Relaxed structures: amorphous SiO2/HfO2 with an oxide layer of 75% Y and 25% Ag

Each slab has the added oxide between SiO2 below and HfO2 above. Learned potentials melted, quenched and relaxed it. DFT then relaxed only its middle, for up to 12 steps.

A slab (Ag2Hf24O106Si24Y6), relaxed in r2SCAN:
162
Lattice="10.5 0 0 0 10.5 0 0 0 29" pbc="T T F"
O 8.869 8.301 5.279
O 10.175 5.834 5.4
O 0.759 0.532 5.536
O 6.502 7.397 5.526
O 6.655 10.052 5.529
O 0.396 3.266 5.582
O 6.299 2.237 5.665
O 8.28 4 5.68
O 0.887 8.255 5.841
Si 7.415 8.677 5.923
Si 10.03 7.358 5.967
Si 9.808 4.388 6.075
O 5.803 4.938 6.078
Si 6.811 3.659 6.272
Si 0.844 1.93 6.387
Si 6.358 0.833 6.51
Si 0.954 9.727 6.522
Si 6.037 6.415 6.721
O 2.39 1.992 6.95
O 4.859 0.7 7.226
O 2.43 9.941 7.19
O 7.738 0.859 7.409
O 4.779 7.23 7.363
O 9.678 7.114 7.53
O 10.159 9.803 7.544
O 10.222 1.77 7.587
O 7.6 8.695 7.566
Si 3.263 0.778 7.66
O 9.866 4.404 7.689
O 6.827 3.411 7.869
O 7.197 6.24 7.88
Si 9.21 0.554 8.056
Si 8.287 7.394 8.298
O 2.878 5.903 8.431
O 4.265 3.652 8.687
Si 3.914 7.117 8.706
Si 9.926 3.305 8.838
O 3.376 1.1 9.182
O 3.541 8.477 9.443
O 8.583 2.821 9.507
Si 6.964 3.145 9.452
Si 3.653 4.957 9.492
O 9.395 0.399 9.624
O 5.922 1.911 9.704
Si 4.341 2.278 9.73
O 0.605 3.55 9.837
O 4.79 6.098 9.768
O 8.509 7.396 9.874
O 0.255 6.088 10.518
O 6.69 4.217 10.62
O 0.124 8.751 10.649
O 2.658 4.75 10.75
O 1.275 0.669 10.904
Si 10.377 10.347 10.873
Si 1.018 4.731 10.982
Si 9.825 7.368 10.962
O 5.539 8.371 11.146
Si 3.966 8.678 11.102
O 3.624 2.348 11.18
O 3.65 10.243 11.523
Si 2.678 1.004 11.754
Y 6.836 6.858 11.921
O 3.004 7.739 11.956
O 9.47 0.106 12.136
O 6.91 2.221 12.346
Si 6.652 3.803 12.325
O 9.045 7.196 12.322
O 0.829 4.275 12.474
O 5.237 4.407 12.829
O 7.808 4.757 12.902
Hf 7.858 0.643 13.114
O 2.372 1.626 13.18
Y 2.975 3.848 13.303
O 6.803 9.559 13.485
O 6.069 7.089 13.87
Y 2.724 7.858 14.09
Y 9.504 5.086 14.489
O 3.713 5.835 14.54
Si 5.959 8.613 14.511
Ag 0.507 1.06 14.563
O 4.426 8.989 14.641
O 8.686 1.274 14.653
O 1.021 5.893 14.8
O 1.329 9.399 14.852
Hf 5.675 5.276 15.141
O 6.016 3.384 15.262
O 2.667 3.497 15.386
O 7.588 5.89 15.617
O 6.744 8.606 15.947
O 9.539 3.644 16.033
Hf 2.374 5.37 16.141
Y 7.688 2.272 16.344
O 10.005 8.239 16.315
Si 0.998 8.834 16.328
O 2.242 7.667 16.541
O 5.841 1.02 16.555
Y 4.214 2.484 16.701
O 4.541 4.911 16.896
Hf 8.373 7.333 16.905
O 8.298 0.471 17.591
O 1.366 9.828 17.572
Hf 6.558 9.919 17.606
O 1.341 4.819 17.751
O 9.262 5.885 17.777
Hf 9.825 3.985 18.088
O 4.638 9.785 18.212
O 2.863 1.515 18.345
O 8.118 2.974 18.423
Hf 3.069 8.444 18.415
O 7.607 8.365 18.387
O 4.102 6.843 18.638
O 4.954 2.841 18.739
O 10.492 2.12 18.895
Hf 4.76 4.923 19.084
Hf 1.224 0.596 19.255
O 1.464 7.697 19.263
Hf 8.559 1.203 19.432
Hf 4.528 0.963 19.48
O 6.553 0.386 19.582
Hf 1.353 5.81 19.584
Ag 7.331 6.692 19.617
O 9.963 10.287 19.928
O 2.986 4.704 20.004
O 6.435 4.805 19.996
O 10.192 4.776 19.965
O 2.934 10.042 19.989
O 1.25 0.845 21.612
O 4.753 0.84 21.611
O 8.258 0.844 21.616
O 1.254 6.096 21.624
O 4.755 6.09 21.621
O 8.261 6.093 21.62
O 1.257 3.568 21.82
O 4.753 3.564 21.81
O 8.258 3.567 21.815
O 1.257 8.815 21.812
O 4.758 8.813 21.806
O 8.262 8.816 21.809
Hf 3.006 4.682 22.107
Hf 6.506 4.681 22.101
Hf 10.008 4.684 22.108
Hf 3.008 9.93 22.092
Hf 6.509 9.931 22.095
Hf 10.009 9.935 22.098
Hf 1.255 2.093 23.202
Hf 4.754 2.093 23.197
Hf 8.256 2.095 23.202
Hf 1.258 7.349 23.207
Hf 4.759 7.347 23.202
Hf 8.26 7.347 23.202
O 3.003 0.799 23.563
O 6.505 0.8 23.568
O 10.005 0.802 23.573
O 3.007 3.241 23.635
O 6.502 3.241 23.625
O 10.005 3.244 23.634
O 3.008 6.054 23.578
O 6.511 6.051 23.573
O 10.007 6.054 23.582
O 3.011 8.496 23.625
O 6.509 8.493 23.623
O 10.009 8.498 23.63

A slab (Ag2Hf24O106Si24Y6), relaxed in r2SCAN:
162
Lattice="10.5 0 0 0 10.5 0 0 0 29" pbc="T T F"
O 4.819 0.511 5.217
O 2.461 5.691 5.38
O 5.513 8.206 5.369
O 2.208 0.648 5.545
O 7.657 6.452 5.522
O 1.726 8.403 5.484
O 7.354 10.024 5.484
O 10.147 10.12 5.457
O 3.628 3.132 5.571
O 5.112 5.533 5.557
O 10.402 6.494 5.751
Si 5.764 9.775 5.812
Si 3.611 1.467 5.893
Si 3.704 4.766 5.983
Si 6.106 6.777 5.96
Si 1.471 6.856 6.018
Si 1.202 9.896 5.963
Si 8.765 9.824 6.301
Si 8.962 6.721 6.492
O 8.879 8.307 6.897
O 5.441 9.821 7.419
O 8.666 0.412 7.491
O 3.866 1.414 7.494
O 8.414 3.063 7.639
O 3.632 4.993 7.604
O 1.766 6.825 7.627
O 6.324 6.992 7.566
O 1.096 9.805 7.568
O 8.94 5.704 7.772
Si 5.03 0.634 8.31
Si 7.987 1.631 8.288
O 6.371 1.542 8.361
Si 3.048 6.274 8.448
Si 8.961 4.293 8.569
O 4.09 7.516 8.647
O 0.04 3.918 8.929
Si 5.676 7.176 9.075
Si 0.679 9.462 9.118
O 0.425 7.942 9.434
O 2.306 5.412 9.679
O 8.563 1.726 9.837
O 8.128 4.707 9.836
Y 8.822 7.416 9.801
O 6.769 8.126 9.765
O 9.723 9.979 9.849
O 4.608 0.37 9.853
O 5.462 5.841 9.945
O 1.769 10.435 9.858
O 1.965 2.722 10.041
Si 1.258 4.211 9.968
Si 1.762 1.288 10.717
Si 9.305 0.69 10.851
O 4.977 2.759 10.942
Y 6.382 4.352 11.045
Si 4.628 1.253 11.244
O 0.561 4.457 11.416
O 0.282 1.202 11.525
O 9.278 6.546 11.623
O 2.993 1.096 11.819
O 8.289 0.268 12.019
Si 9.837 5.19 12.22
O 5.639 0.643 12.363
O 8.613 4.087 12.426
Si 7.099 0.639 13.133
O 6.228 4.258 13.299
O 2.665 6.206 13.623
O 7.551 2.09 13.726
Si 7.685 3.706 13.749
O 10.498 5.425 13.677
Y 1.494 0.274 13.766
Ag 1.814 3.977 13.88
O 6.1 6.963 13.867
O 2.442 8.938 14.132
Y 4.606 5.45 14.354
O 7.008 10.144 14.369
O 10.108 0.208 14.663
Si 2.393 7.389 14.678
O 3.698 3.518 15.101
O 8.437 4.276 15.06
O 8.476 7.135 15.217
O 2.818 0.992 15.281
Si 6.833 6.9 15.262
Ag 10.239 2.156 15.449
Hf 9.907 5.705 15.523
O 1.014 7.225 15.593
O 3.748 7.351 15.608
Y 8.642 9.443 15.674
Y 4.275 9.486 15.809
O 6.264 5.487 15.973
Si 3.551 2.231 16.056
O 0.472 4.018 16.174
O 6.394 8.146 16.233
O 4.932 1.469 16.522
O 10.152 9.227 17.338
O 2.716 2.792 17.434
O 2.669 9.286 17.463
O 10.423 6.121 17.589
O 7.771 2.7 17.662
O 7.749 10.105 17.654
Hf 6.684 4.544 17.802
O 2.422 6.149 17.777
O 7.837 6.331 17.842
Hf 1.117 7.951 17.795
O 5.244 9.688 17.828
Hf 1.323 4.479 17.904
Hf 6.302 1.102 18.08
Hf 6.322 7.883 18.289
O 5.358 5.996 18.437
O 5.332 3.228 18.493
O 10.096 1.032 19.088
Hf 9.162 9.772 19.121
O 10.294 4.226 19.216
Hf 3.649 9.743 19.226
Hf 3.63 2.513 19.331
Hf 8.968 2.599 19.327
Hf 9.17 6.19 19.291
Hf 3.642 6.373 19.349
O 10.248 7.928 19.441
O 4.898 0.93 19.506
O 4.815 8.058 19.638
O 2.425 0.921 19.742
O 2.647 4.41 19.68
O 7.705 4.51 19.695
O 2.321 7.985 19.687
O 7.697 8.082 19.73
O 7.582 1.049 19.786
O 3.569 2.719 21.393
O 8.822 2.72 21.411
O 3.565 6.218 21.392
O 8.817 6.223 21.41
O 3.571 9.732 21.394
O 8.826 9.729 21.411
O 1.04 2.719 21.598
O 6.296 2.721 21.603
O 1.037 6.218 21.594
O 6.291 6.223 21.597
O 1.042 9.721 21.599
O 6.297 9.724 21.602
Hf 2.157 0.971 21.88
Hf 7.411 0.972 21.896
Hf 2.153 4.469 21.877
Hf 7.407 4.472 21.893
Hf 2.152 7.97 21.875
Hf 7.406 7.972 21.894
Hf 4.816 2.721 22.984
Hf 10.074 2.717 22.994
Hf 4.815 6.221 22.981
Hf 10.071 6.217 22.993
Hf 4.819 9.724 22.982
Hf 10.076 9.719 22.994
O 3.523 7.973 23.345
O 0.723 0.968 23.414
O 3.526 0.976 23.355
O 5.966 0.971 23.416
O 8.78 0.972 23.373
O 0.719 4.468 23.412
O 3.522 4.472 23.35
O 5.962 4.474 23.411
O 8.776 4.471 23.367
O 0.719 7.966 23.409
O 5.961 7.972 23.413
O 8.777 7.972 23.367

A slab (Ag2Hf24O106Si24Y6), relaxed in r2SCAN:
162
Lattice="10.5 0 0 0 10.5 0 0 0 29" pbc="T T F"
O 3.032 5.545 5.213
O 1.016 7.548 5.247
O 3.666 2.724 5.289
O 10.329 9.98 5.438
O 8.821 7.913 5.514
O 6.169 8.656 5.637
O 4.324 0.111 5.674
O 1.853 0.997 5.82
O 9.912 2.078 5.934
O 6.963 6.157 5.877
Si 2.386 6.914 5.894
O 3.54 8.05 5.875
Si 10.304 8.427 5.916
Si 3.625 4.202 5.979
Si 3.38 1.358 6.141
Si 7.364 7.682 6.181
Si 4.714 9.126 6.218
Si 0.332 0.782 6.256
O 5.187 4.408 6.346
O 7.902 3.769 6.366
O 10.488 4.592 6.658
Si 6.7 4.818 6.723
Si 9.413 3.357 6.801
O 2.556 3.998 7.202
O 1.871 6.428 7.378
O 10.494 8.426 7.546
Si 1.29 4.928 7.614
O 3.558 1.579 7.748
O 7.48 7.823 7.78
O 4.841 9.188 7.82
O 0.295 0.471 7.859
O 6.287 1.766 7.931
O 6.757 5.049 8.335
O 9.469 2.91 8.362
Si 4.851 2.022 8.613
Si 10.331 9.633 8.635
O 4.723 3.605 8.962
O 8.76 9.732 8.976
O 0.929 4.416 9.105
Y 7.88 1.304 9.184
Si 7.646 8.475 9.242
Si 4.919 9.767 9.338
Si 5.56 4.916 9.445
O 4.764 6.318 9.48
O 6.518 9.588 9.677
O 4.711 0.834 9.754
Si 10.091 3.718 9.774
O 0.626 9.36 9.998
O 3.97 8.809 10.171
O 8.011 7.46 10.345
O 10.218 2.355 10.649
O 9.408 4.886 10.587
Si 4.245 7.293 10.738
O 7.486 2.394 10.807
O 6.016 4.557 10.954
Ag 0.811 6.176 10.984
O 2.851 6.739 11.263
Si 0.44 9.3 11.664
Si 6.707 3.349 11.819
O 5.38 7.392 11.853
O 10.09 0.175 11.99
Y 8.53 6.396 12.131
O 10.186 7.954 12.097
Si 10.395 1.76 12.184
Ag 3.522 5.085 12.339
O 1.892 9.496 12.361
O 1.434 2.151 12.519
O 5.736 2.3 12.621
O 7.62 4.204 12.834
O 3.779 0.507 13.373
O 3.531 3.225 13.387
O 9.588 2.321 13.467
Si 4.518 1.946 13.631
O 7.551 7.384 13.75
Y 5.738 8.498 13.658
Si 1.944 3.078 13.784
Si 2.67 9.795 13.762
O 1.36 4.583 13.861
O 3.619 8.585 14.263
O 9.225 5.657 14.604
Hf 8.28 3.525 14.678
O 1.591 10.035 14.949
O 4.945 1.994 15.162
O 1.806 2.382 15.195
O 6.801 9.834 15.157
O 9.465 10.11 15.214
Hf 0.466 5.408 15.446
O 6.836 4.616 15.547
O 1.384 7.179 15.451
O 5.662 7.296 15.541
O 7.722 1.915 15.587
Hf 7.493 6.543 15.614
Y 10.492 1.472 15.724
Si 8.155 9.642 16.023
O 9.807 3.627 16.099
Hf 0.402 8.829 16.214
Y 3.689 7.484 16.3
Hf 5.983 0.889 16.382
O 8.727 8.135 16.386
O 4.65 10.002 17.125
O 0.528 0.106 17.313
O 4.419 5.538 17.421
O 7.774 10.461 17.404
O 0.453 5.528 17.493
O 7.789 5.825 17.616
Y 6.209 4.159 17.683
O 1.023 8.156 17.92
O 5.961 1.969 18.006
Hf 9.823 3.941 18.215
O 3.484 7.917 18.438
O 0.644 2.574 18.556
O 8.158 2.972 18.639
Hf 4.44 9.572 19.013
Hf 0.808 0.723 19.171
Hf 7.635 1.102 19.188
Hf 0.567 6.742 19.219
O 5.87 7.886 19.236
Hf 4.263 6.284 19.256
Hf 7.625 6.894 19.339
O 9.34 7.781 19.408
O 9.443 0.269 19.717
O 6.053 5.239 19.694
O 9.597 5.228 19.741
O 2.403 5.648 19.734
O 2.612 10.405 19.658
O 6.079 0 19.78
O 0.75 1.3 21.388
O 4.257 1.302 21.383
O 7.76 1.296 21.392
O 0.746 6.547 21.388
O 4.255 6.546 21.384
O 7.752 6.546 21.388
O 0.75 4.022 21.577
O 4.253 4.025 21.577
O 7.751 4.018 21.577
O 0.754 9.275 21.579
O 4.258 9.277 21.568
O 7.76 9.271 21.579
Hf 2.501 5.143 21.87
Hf 6.004 5.143 21.871
Hf 9.5 5.141 21.87
Hf 2.507 10.394 21.866
Hf 6.011 10.394 21.866
Hf 9.507 10.395 21.877
Hf 0.753 2.558 22.969
Hf 4.254 2.559 22.966
Hf 7.753 2.558 22.972
Hf 0.751 7.809 22.968
Hf 4.254 7.811 22.961
Hf 7.753 7.806 22.97
O 2.509 1.27 23.334
O 6.005 1.271 23.335
O 9.508 1.269 23.349
O 2.502 6.522 23.334
O 6.005 6.521 23.34
O 9.502 6.517 23.34
O 2.502 3.711 23.397
O 6.002 3.712 23.401
O 9.501 3.71 23.397
O 2.508 8.961 23.391
O 6.002 8.962 23.392
O 9.504 8.959 23.404

A slab (Ag2Hf24O106Si24Y6), relaxed in r2SCAN:
162
Lattice="10.5 0 0 0 10.5 0 0 0 29" pbc="T T F"
O 9.397 2.346 5.2
O 0.727 4.237 5.233
O 8.346 4.826 5.207
Si 9.644 3.925 5.602
O 1.41 1.772 5.67
O 10.32 10.194 5.691
O 6.551 6.678 5.813
O 3.377 3.662 5.877
Si 10.37 1.303 5.986
Si 1.814 3.294 6.08
O 2.364 9.515 6.195
Si 7.235 5.285 6.323
O 4.699 8.564 6.419
O 6.019 4.172 6.468
Si 0.819 9.331 6.646
O 4.219 6.012 6.738
Si 5.361 7.169 6.805
Si 4.443 4.417 6.861
O 0.429 7.787 6.974
O 9.6 4.135 7.189
Si 3.451 9.07 7.323
O 9.992 1.498 7.567
O 1.483 3.366 7.678
O 7.773 5.666 7.833
O 0.869 9.965 8.146
O 2.749 7.837 8.161
Si 0.24 4.218 8.307
Si 1.226 7.245 8.322
O 5.928 7.349 8.333
O 4.053 10.207 8.326
O 4.112 3.984 8.386
O 0.948 5.666 8.419
Si 10.428 0.563 8.821
O 8.19 7.917 8.883
Si 7.155 6.535 9.043
O 9.039 10.433 9.34
O 6.48 9.93 9.49
O 6.169 5.14 9.557
Si 7.96 9.295 9.628
O 10.013 3.811 9.681
Si 4.873 10.012 9.736
Si 4.806 4.363 9.786
O 0.685 7.763 9.754
O 0.503 1.458 10.086
O 4.579 0.81 10.646
O 5.476 3.137 10.666
O 3.698 5.036 10.7
O 7.697 6.33 10.669
O 4.364 8.792 10.682
Si 0.209 2.892 10.865
Y 7.63 3.868 11.198
O 8.255 8.894 11.231
O 1.574 3.647 11.295
Si 0.723 7.496 11.348
Si 5.411 1.792 11.611
Si 2.504 4.923 11.765
O 1.821 6.377 11.762
Si 8.366 7.309 11.771
O 6.964 1.493 11.931
O 9.863 6.744 11.857
O 9.575 2.957 11.991
O 0.756 8.919 12.053
Si 4.529 8.604 12.302
O 4.707 7.06 12.613
O 5.823 9.504 12.868
O 4.561 2.037 12.966
O 6.953 4.508 12.997
Y 7.97 10.154 13.114
O 3.024 4.54 13.244
O 7.7 7.425 13.201
O 3.367 9.307 13.239
Y 1.268 9.986 13.751
Ag 9.209 4.264 13.889
Y 6.057 6.196 13.91
O 9.8 0.57 13.951
Y 4.769 0.12 14.42
Hf 3.735 3.212 14.503
O 2.827 1.189 14.679
O 0.923 8.247 15.109
O 8.675 9.07 15.094
O 7.3 0.783 15.322
O 4.786 4.622 15.538
O 5.097 2.055 15.553
O 8.998 5.679 15.634
O 4.795 7.106 15.741
Hf 9.347 0.364 15.912
O 2.229 3.134 15.96
O 0.885 0.599 16.059
Hf 9.675 7.655 16.099
Si 2.182 1.506 16.179
Si 6.537 1.91 16.226
O 4.065 9.664 16.235
O 7.409 3.246 16.304
Y 2.684 7.934 16.314
Si 4.768 5.782 16.664
Ag 1.164 4.723 17.055
Hf 8.078 4.889 17.281
O 9.737 9.445 17.299
O 3.373 5.974 17.528
O 2.975 1.188 17.593
O 6.09 5.681 17.644
O 0.63 7.137 17.573
O 6.162 1.184 17.684
O 8.332 6.943 17.716
O 9.59 1.544 17.822
Hf 4.593 10.019 18.116
O 9.765 4.65 18.343
O 3.117 8.617 18.529
O 6.012 8.784 18.597
O 7.689 3.427 19.018
Hf 9.779 10.251 19.139
Hf 9.693 2.798 19.343
O 1.205 3.192 19.305
O 4.497 3.19 19.298
Hf 9.874 6.757 19.252
Hf 6.602 7.064 19.273
Hf 2.795 2.108 19.43
Hf 2.965 6.853 19.38
Hf 6.2 2.224 19.461
O 9.045 8.519 19.616
O 4.581 0.646 19.85
O 1.052 0.526 19.861
O 8.268 0.885 19.917
O 1.218 6.094 19.948
O 4.779 6.267 19.901
O 8.12 5.917 19.974
O 2.924 1.957 21.526
O 6.424 1.958 21.526
O 9.918 1.961 21.528
O 2.923 7.208 21.538
O 6.425 7.21 21.539
O 9.917 7.212 21.54
O 2.926 4.683 21.729
O 6.428 4.684 21.731
O 9.926 4.685 21.733
O 2.925 9.93 21.723
O 6.426 9.93 21.726
O 9.925 9.932 21.726
Hf 1.175 0.546 22.009
Hf 4.677 0.545 22.009
Hf 8.175 0.548 22.012
Hf 1.176 5.798 22.023
Hf 4.678 5.797 22.023
Hf 8.175 5.801 22.026
Hf 2.926 3.208 23.112
Hf 6.427 3.207 23.114
Hf 9.926 3.209 23.115
Hf 2.926 8.464 23.118
Hf 6.426 8.463 23.121
Hf 9.925 8.465 23.122
O 1.175 1.915 23.48
O 4.676 1.914 23.481
O 8.174 1.915 23.486
O 1.179 4.356 23.546
O 4.676 4.354 23.545
O 8.177 4.356 23.547
O 1.173 7.169 23.493
O 4.675 7.168 23.495
O 8.173 7.169 23.501
O 1.177 9.611 23.54
O 4.675 9.61 23.541
O 8.176 9.612 23.543

A slab (Ag2Hf24O106Si24Y6), relaxed in r2SCAN:
162
Lattice="10.5 0 0 0 10.5 0 0 0 29" pbc="T T F"
O 9.19 0.723 5.127
O 6.332 1.3 5.107
O 3.861 0.31 5.27
O 1.359 10.039 5.353
O 3.289 8.157 5.534
O 3.444 5.372 5.686
Si 7.74 1.018 5.881
Si 2.856 9.693 5.916
Si 10.483 0.13 5.998
Si 4.929 1.329 5.96
O 4.402 2.863 6.04
Si 3.821 6.833 6.313
O 5.456 6.79 6.33
Si 3.469 4.04 6.636
O 7.414 4.981 6.6
O 1.947 3.514 6.686
O 8.003 7.577 6.696
O 7.447 10.14 6.663
O 9.841 3.925 6.834
O 0.426 1.409 6.869
O 7.867 2.301 6.868
O 9.927 9.384 6.872
Si 6.879 6.454 7.024
Si 0.567 2.962 7.26
Si 8.284 3.799 7.295
Si 8.409 9.022 7.301
O 5.157 0.792 7.494
O 3.045 9.826 7.546
O 3.082 6.84 7.791
O 3.98 4.497 8.141
O 5.314 8.679 8.314
Si 4.472 10.071 8.32
O 6.716 6.516 8.644
O 0.556 2.949 8.878
O 8.104 3.951 8.887
O 8.279 9.181 8.893
Si 3.408 5.804 8.984
Si 5.708 7.534 9.416
O 1.999 5.698 9.726
O 4.24 10.471 9.846
O 4.48 6.629 9.924
O 2.227 1.62 10.284
Si 0.844 2.455 10.391
Si 7.584 3.993 10.39
O 5.993 4.171 10.5
Si 7.981 8.927 10.469
O 6.482 8.294 10.622
Si 3.549 0.968 10.895
O 10.205 1.458 11.026
O 3.387 4.243 10.998
O 8.061 10.394 11.146
O 8.31 5.2 11.223
O 8.941 7.842 11.219
O 7.909 2.645 11.26
Si 1.852 5.113 11.253
O 4.688 2.031 11.374
O 0.924 3.745 11.362
O 0.406 6.201 11.413
Si 4.784 3.689 11.492
Si 8.738 1.277 11.712
Si 9.361 6.346 11.739
O 3.178 0.068 12.18
Ag 1.401 8.251 12.307
O 2.515 5.862 12.576
O 5.232 3.981 13.021
Ag 5.973 0.818 13.178
O 8.523 1.239 13.298
O 9.203 6.088 13.372
Si 2.592 0.524 13.647
O 2.048 2.042 13.717
Y 7.476 3.929 13.828
O 1.518 9.854 13.948
Si 2.47 5.901 14.194
O 1.159 6.835 14.528
O 3.957 0.58 14.609
Si 10.013 6.814 14.616
O 9.675 8.37 14.579
Y 4.156 3.08 14.837
O 2.166 4.422 14.804
O 3.804 6.509 14.816
O 6.385 2.338 14.904
O 9.123 3.221 15.236
O 7.068 5.306 15.378
Y 8.251 1.188 15.549
Hf 0.926 2.83 15.495
O 0.075 1.028 15.572
Hf 0.399 9.55 15.672
O 9.765 5.982 15.971
Y 5.353 6.321 16.247
O 2.571 2.067 16.326
O 4.713 4.31 16.558
O 2.31 9.574 16.553
Hf 3.8 0.43 16.694
O 9.086 9.913 16.686
O 5.617 9.996 16.76
Y 8.365 4.452 16.982
O 0.412 3.863 17.233
O 0.373 7.99 17.363
Hf 0.473 5.818 17.674
O 4.539 1.905 17.987
O 7.365 2.66 17.955
O 4.407 7.608 18.008
O 7.521 8.112 18.244
Hf 5.42 3.723 18.329
O 6.671 5.406 18.318
O 2.183 6.42 18.435
Hf 2.174 8.561 18.391
Hf 5.764 9.104 18.511
Hf 9.423 9.098 18.502
O 9.316 5.7 18.718
O 3.684 10.075 18.72
O 0.81 9.906 19.009
O 8.921 0.333 19.249
O 4.153 4.692 19.439
Y 0.479 1.478 19.695
Hf 7.727 6.658 19.708
O 6.086 0.124 19.756
Hf 7.604 1.677 19.758
Hf 3.959 6.566 19.788
Hf 4.203 1.208 19.858
O 2.465 2.171 20.173
O 5.767 2.658 20.232
O 5.821 7.574 20.201
O 9.18 7.951 20.214
O 9.261 2.705 20.281
O 2.612 8.02 20.296
O 0.608 1.358 21.911
O 4.104 1.359 21.913
O 7.607 1.359 21.912
O 0.608 6.609 21.916
O 4.105 6.608 21.917
O 7.604 6.61 21.916
O 0.605 3.88 22.104
O 4.106 3.881 22.109
O 7.606 3.881 22.107
O 0.605 9.13 22.107
O 4.109 9.133 22.106
O 7.605 9.13 22.11
Hf 2.355 2.763 22.397
Hf 5.855 2.764 22.397
Hf 9.356 2.763 22.397
Hf 2.357 8.013 22.4
Hf 5.854 8.012 22.403
Hf 9.356 8.013 22.401
Hf 0.606 0.098 23.493
Hf 4.107 0.098 23.494
Hf 7.606 0.096 23.495
Hf 0.606 5.346 23.495
Hf 4.105 5.347 23.498
Hf 7.606 5.347 23.496
O 2.354 1.387 23.869
O 5.857 1.381 23.864
O 9.355 1.383 23.866
O 2.353 4.195 23.924
O 5.857 4.191 23.926
O 9.356 4.193 23.924
O 2.356 6.637 23.872
O 5.853 6.632 23.872
O 9.356 6.634 23.87
O 2.357 9.447 23.922
O 5.855 9.441 23.931
O 9.356 9.443 23.927

A slab (Ag2Hf24O106Si24Y6), relaxed in r2SCAN:
162
Lattice="10.5 0 0 0 10.5 0 0 0 29" pbc="T T F"
O 3.067 4.83 5.27
O 4.667 7.1 5.338
O 5.625 4.54 5.39
O 2.52 8.545 5.465
O 5.421 1.825 5.651
O 1.335 2.779 5.68
O 0.708 10.421 5.723
Si 4.436 5.567 5.784
O 0.04 7.7 5.8
O 4.965 9.688 5.783
O 9.241 5.176 5.911
O 7.597 3.036 6.149
Si 4.02 8.399 6.075
O 3.071 0.876 6.171
Si 1.106 8.886 6.183
Si 1.522 1.25 6.286
Si 5.995 3.208 6.255
Si 2.011 4.146 6.312
Si 4.64 0.647 6.417
Si 10.241 6.297 6.578
O 1.077 5.396 6.766
Si 8.636 4.002 6.88
O 4.352 5.691 7.405
O 9.753 3.099 7.621
O 2.792 3.655 7.665
O 3.855 8.33 7.704
O 1.115 1.322 7.831
O 5.402 3.393 7.779
O 1.316 8.785 7.809
O 5.012 0.699 8.001
O 7.817 4.798 8.036
O 9.558 6.74 7.997
Si 4.153 4.334 8.264
Si 10.461 2.067 8.639
Si 2.661 8.774 8.727
Si 8.626 5.834 8.966
O 5.887 9.107 9.303
Si 4.875 10.378 9.349
O 9.416 1.083 9.395
O 3.265 10.074 9.444
O 7.452 6.886 9.479
O 0.725 2.919 9.808
O 4.037 4.563 9.824
O 2.571 7.631 9.893
Ag 1.72 5.178 10.029
Si 6.459 7.912 10.224
O 9.245 5.252 10.365
O 5.277 0.763 10.607
O 5.131 7.054 10.695
Si 9.264 0.702 10.985
O 6.321 3.159 11.052
Si 3.616 7.594 11.18
O 9.48 9.627 11.21
O 2.525 1.588 11.345
Si 1.167 2.372 11.313
Si 6.286 1.665 11.511
O 7.13 8.53 11.539
O 7.799 1.048 11.582
Y 5.278 4.85 11.661
O 10.362 1.534 11.819
Si 8.838 5.704 11.929
O 3.155 6.254 11.974
O 3.733 8.936 11.962
O 9.35 7.226 12.086
O 1.288 3.74 12.179
Si 8.613 8.669 12.221
O 7.329 5.5 12.433
Y 3.617 0.429 12.73
O 5.65 1.379 12.972
O 9.65 4.842 13.078
Si 0.64 4.295 13.563
O 4.103 4.617 13.621
Si 3.092 5.892 13.602
O 8.45 9.239 13.696
O 1.529 5.6 13.912
O 2.386 0.715 14.392
Y 7.348 0.908 14.449
O 3.544 7.19 14.397
O 8.263 2.926 14.664
O 0.51 3.277 14.76
Hf 8.149 4.942 14.887
O 1.046 8.927 15.126
O 6.35 5.334 15.487
O 9.24 6.54 15.524
O 9.259 0.592 15.553
Si 1.953 10.251 15.59
O 5.745 2.005 15.802
Y 4.745 3.961 15.777
Y 9.343 8.844 15.772
O 6.792 9.932 16.022
Hf 9.776 2.397 16.121
Hf 2.501 7.578 16.069
Ag 6.029 7.666 16.222
O 3.243 9.441 16.193
O 2.868 5.441 16.353
O 8.989 4.318 16.63
O 1.117 0.476 16.783
O 0.626 7.549 17.331
Hf 6.186 0.775 17.358
O 7.914 1.917 17.641
Hf 9.574 6.008 17.624
O 8.184 7.619 17.606
O 3.858 7.395 17.654
O 0.432 2.595 17.869
O 4.539 4.062 17.988
O 4.321 0.994 18.131
O 0.92 5.324 18.345
Hf 3.061 5.542 18.327
Hf 0.794 0.592 18.765
O 6.389 9.774 18.808
O 9.901 9.612 18.99
O 2.097 9.554 19.076
O 9.145 4.454 19.174
Hf 4.096 2.572 19.28
Hf 8.005 2.857 19.347
Hf 0.786 8.054 19.29
Y 4.287 8.867 19.273
Hf 7.723 8.398 19.374
Hf 0.645 3.703 19.532
O 2.633 4.052 19.667
O 9.506 7.066 19.74
O 2.246 1.656 19.793
O 9.656 1.855 19.849
O 6.074 2.24 19.762
O 2.526 7.008 19.802
O 6.083 7.358 19.797
O 0.763 0.111 21.407
O 4.262 0.109 21.408
O 7.763 0.11 21.405
O 0.765 5.361 21.408
O 4.262 5.359 21.41
O 7.762 5.36 21.408
O 0.765 2.638 21.601
O 4.264 2.637 21.602
O 7.763 2.636 21.601
O 0.764 7.887 21.602
O 4.263 7.885 21.605
O 7.764 7.886 21.601
Hf 2.513 1.524 21.892
Hf 6.013 1.523 21.89
Hf 9.514 1.524 21.89
Hf 2.513 6.773 21.893
Hf 6.013 6.772 21.893
Hf 9.514 6.773 21.892
Hf 0.764 4.109 22.991
Hf 4.264 4.108 22.992
Hf 7.764 4.108 22.991
Hf 0.764 9.36 22.991
Hf 4.265 9.359 22.992
Hf 7.764 9.359 22.989
O 2.511 0.154 23.365
O 6.014 0.154 23.364
O 9.512 0.153 23.362
O 2.515 2.961 23.416
O 6.014 2.963 23.416
O 9.513 2.961 23.415
O 2.511 5.404 23.368
O 6.013 5.404 23.367
O 9.513 5.402 23.364
O 2.514 8.212 23.417
O 6.015 8.214 23.415
O 9.514 8.212 23.416
